Relaxed structures: Fm-3m BaF2(110) on P2/c ScNbO4(110)

3 cells of BaF2(110) on 2 of ScNbO4(110), with [1-1-2] along [1-10]; the film is strained by −1.2% and −4.7% in the plane and +2.8% along its normal. The learned potential PET-MAD placed the film on the substrate, for up to three pairs of terminations. DFT then relaxed up to 6 Å on each side of the interface, with the rest of the substrate held and the rest of the film rigid, and the same atoms of each slab alone.

The interface (27 Ba, 54 F, 20 Nb, 80 O and 20 Sc atoms), relaxed in r2SCAN+rVV10:
201
Lattice="-0.0962 7.4417 0 -10.1778 0 0 0 0 51.84" pbc="T T F"
O -6.346 0.839 6.623
O -1.257 0.839 6.623
O -5.863 4.289 6.679
O -0.774 4.289 6.679
Sc -6.095 6.288 7.259
Sc -1.007 6.288 7.259
Nb -6.355 2.581 7.354
Nb -1.267 2.581 7.354
O -8.081 2.981 7.747
O -2.992 2.981 7.747
O -9.42 6.882 7.856
O -4.331 6.882 7.856
O -5.469 2.303 8.995
O -0.38 2.303 8.995
O -7.075 5.982 8.989
O -1.986 5.982 8.989
Sc -8.775 3.164 9.622
Sc -3.687 3.164 9.622
Nb -8.751 6.907 9.571
Nb -3.662 6.907 9.571
O -7.917 1.176 9.821
O -2.828 1.176 9.821
O -9.678 4.988 9.856
O -4.59 4.988 9.856
O -5.284 7.287 10.646
O -0.195 7.287 10.646
O -7.025 3.673 10.695
O -1.936 3.673 10.695
Sc -6.198 1.618 10.915
Sc -1.109 1.618 10.915
Nb -6.206 5.343 10.923
Nb -1.117 5.343 10.923
O -7.813 6.351 11.43
O -2.724 6.351 11.43
O -9.569 2.643 11.55
O -4.48 2.643 11.55
O -5.443 5.283 12.635
O -0.355 5.283 12.635
O -7.155 1.581 12.73
O -2.066 1.581 12.73
Nb -8.761 2.604 13.245
Nb -3.672 2.604 13.245
Sc -8.809 6.321 13.248
Sc -3.72 6.321 13.248
O -9.7 0.673 13.501
O -4.611 0.673 13.501
O -7.988 4.303 13.467
O -2.899 4.303 13.467
O -5.278 2.946 14.338
O -0.19 2.946 14.338
O -7.086 6.758 14.372
O -1.998 6.758 14.372
Nb -6.217 1.015 14.595
Nb -1.128 1.015 14.595
Sc -6.265 4.74 14.591
Sc -1.176 4.74 14.591
O -7.823 2.038 15.109
O -2.734 2.038 15.109
O -9.631 5.778 15.204
O -4.542 5.778 15.204
O -5.443 0.959 16.307
O -0.354 0.959 16.307
O -7.251 4.699 16.402
O -2.163 4.699 16.402
Sc -8.809 1.997 16.92
Sc -3.72 1.997 16.92
Nb -8.857 5.722 16.916
Nb -3.769 5.722 16.916
O -8.084 7.421 17.139
O -2.995 7.421 17.139
O -9.796 3.791 17.173
O -4.707 3.791 17.173
O -7.086 2.433 18.043
O -1.998 2.433 18.043
O -5.375 6.064 18.009
O -0.286 6.064 18.009
Sc -6.265 0.416 18.263
Sc -1.176 0.416 18.263
Nb -6.313 4.132 18.266
Nb -1.224 4.132 18.266
O -7.919 5.156 18.78
O -2.83 5.156 18.78
O -9.631 1.454 18.875
O -4.542 1.454 18.875
O -5.493 4.114 19.944
O -0.417 4.102 19.951
O -7.266 0.37 20.118
O -2.175 0.355 20.097
Nb -8.867 1.377 20.593
Nb -3.778 1.366 20.595
Sc -8.884 5.163 20.583
Sc -3.778 5.165 20.595
O -2.969 3.045 20.8
O -8.068 3.066 20.815
O -9.891 6.913 20.883
O -4.821 6.89 20.907
O -5.403 1.728 21.664
O -0.309 1.744 21.669
O -2.075 5.572 21.738
Sc -6.295 3.552 21.815
O -7.206 5.576 21.789
Sc -1.225 3.564 21.871
Nb -1.318 7.284 22.004
Nb -6.419 7.294 22.056
O -4.551 4.449 22.433
O -9.677 4.529 22.435
O -2.894 0.751 22.547
O -7.985 0.769 22.61
O -2.03 3.535 23.708
O -6.91 3.65 23.705
O -0.668 7.335 23.743
O -5.684 7.309 23.756
Nb -8.606 4.282 23.96
Nb -3.741 4.02 24.063
Sc -3.777 0.436 24.371
Sc -8.992 0.504 24.418
O -4.389 2.418 24.789
O -9.33 2.766 24.758
O -8.608 5.93 24.815
O -3.64 5.698 24.888
F -3.435 0.553 26.382
F -8.593 0.782 26.409
Ba -6.056 0.945 27.121
Ba -9.654 3.32 27.332
F -2.049 3.235 27.407
Ba -2.799 5.682 27.389
F -7.124 3.204 27.5
F -0.263 5.733 27.477
F -5.292 6.073 27.647
F -5.29 2.016 29.402
F -7.127 7.203 29.412
F -0.127 2.03 29.507
Ba -6.228 4.592 29.479
Ba -9.649 6.982 29.538
F -2.105 7.051 29.542
Ba -2.746 2.089 29.577
F -8.821 4.525 29.599
F -3.615 4.53 29.632
Ba -6.168 0.844 31.716
F -8.763 0.802 31.783
F -3.573 0.857 31.789
Ba -9.562 3.302 31.789
F -6.963 3.328 31.76
F -1.982 3.287 31.772
F -5.462 5.802 31.763
Ba -2.855 5.798 31.795
F -0.25 5.809 31.764
F -5.38 2.059 34.015
Ba -2.787 2.073 34.014
F -0.194 2.09 34.016
F -8.805 4.54 34.015
Ba -6.211 4.553 34.014
F -3.618 4.57 34.016
Ba -9.636 7.034 34.014
F -2.052 7.021 34.015
F -7.043 7.051 34.016
F -8.757 0.819 36.253
Ba -6.163 0.833 36.252
F -3.57 0.849 36.253
Ba -9.588 3.313 36.252
F -6.995 3.33 36.253
F -2.004 3.3 36.253
F -5.428 5.78 36.253
Ba -2.835 5.794 36.252
F -0.242 5.81 36.253
F -5.38 2.059 38.49
Ba -2.787 2.073 38.49
F -0.194 2.09 38.491
F -8.805 4.54 38.49
Ba -6.211 4.553 38.49
F -3.618 4.57 38.491
Ba -9.636 7.034 38.49
F -2.052 7.021 38.49
F -7.043 7.051 38.491
F -8.764 0.815 40.747
Ba -6.164 0.833 40.72
F -3.562 0.855 40.746
Ba -9.589 3.313 40.72
F -6.987 3.336 40.746
F -2.011 3.296 40.747
F -5.435 5.777 40.747
Ba -2.836 5.794 40.72
F -0.234 5.817 40.746
F -5.387 2.048 42.969
Ba -2.788 2.074 43.035
F -0.186 2.103 42.971
F -8.812 4.529 42.969
Ba -6.213 4.554 43.035
F -3.611 4.584 42.971
Ba -9.637 7.035 43.035
F -2.059 7.009 42.969
F -7.036 7.064 42.971
Ba -6.164 0.832 45.103
Ba -9.588 3.313 45.103
Ba -2.835 5.794 45.103
F -3.608 0.767 45.176
F -8.719 0.897 45.186
F -7.032 3.248 45.176
F -1.966 3.378 45.186
F -0.279 5.729 45.176
F -5.391 5.858 45.186

The strained slab of Fm-3m BaF2(110) alone (27 Ba and 54 F atoms), relaxed in r2SCAN+rVV10:
81
Lattice="-0.0962 7.4417 0 -10.1778 0 0 0 0 32" pbc="T T F"
Ba -6.166 0.83 7.148
F -3.61 0.767 7.074
F -8.723 0.894 7.067
F -7.037 3.245 7.075
F -1.967 3.376 7.068
F -0.282 5.725 7.075
Ba -2.837 5.793 7.149
F -5.392 5.857 7.065
Ba -9.592 3.309 7.15
Ba -2.791 2.07 9.218
Ba -6.215 4.551 9.215
Ba -9.641 7.03 9.219
F -5.391 2.046 9.283
F -0.191 2.099 9.284
F -8.815 4.525 9.285
F -3.614 4.581 9.283
F -2.062 7.006 9.283
F -7.039 7.06 9.282
F -8.767 0.811 11.507
Ba -6.168 0.829 11.531
F -3.566 0.852 11.507
Ba -9.59 3.31 11.535
F -6.988 3.332 11.509
F -2.012 3.294 11.509
F -5.439 5.774 11.508
Ba -2.839 5.79 11.535
F -0.236 5.811 11.509
F -5.383 2.055 13.764
Ba -2.789 2.069 13.763
F -0.196 2.085 13.764
F -8.807 4.536 13.764
Ba -6.214 4.549 13.763
F -3.621 4.566 13.764
Ba -9.638 7.03 13.763
F -7.045 7.046 13.764
F -2.054 7.016 13.764
F -8.759 0.815 16.002
Ba -6.166 0.828 16.001
F -3.573 0.845 16.002
Ba -9.59 3.309 16.001
F -6.997 3.325 16.002
F -2.006 3.295 16.002
F -5.431 5.776 16.002
Ba -2.837 5.79 16.001
F -0.244 5.806 16.002
F -5.383 2.055 18.239
Ba -2.789 2.069 18.238
F -0.196 2.085 18.239
F -8.807 4.536 18.239
Ba -6.214 4.549 18.238
F -3.621 4.566 18.239
Ba -9.638 7.03 18.238
F -7.045 7.046 18.239
F -2.054 7.016 18.239
F -8.766 0.811 20.495
Ba -6.166 0.829 20.469
F -3.565 0.851 20.495
Ba -9.591 3.309 20.469
F -6.989 3.332 20.495
F -2.013 3.292 20.495
F -5.438 5.772 20.495
Ba -2.838 5.79 20.469
F -0.236 5.812 20.495
F -5.39 2.044 22.718
F -0.189 2.099 22.72
F -8.814 4.524 22.718
F -3.613 4.58 22.72
F -2.061 7.005 22.718
F -7.038 7.06 22.72
Ba -2.79 2.069 22.783
Ba -6.215 4.55 22.783
Ba -9.639 7.03 22.783
Ba -6.166 0.828 24.852
F -3.61 0.763 24.925
F -8.722 0.893 24.935
F -7.035 3.244 24.925
Ba -9.591 3.309 24.852
F -1.968 3.374 24.935
F -0.281 5.724 24.925
Ba -2.837 5.789 24.852
F -5.393 5.854 24.935
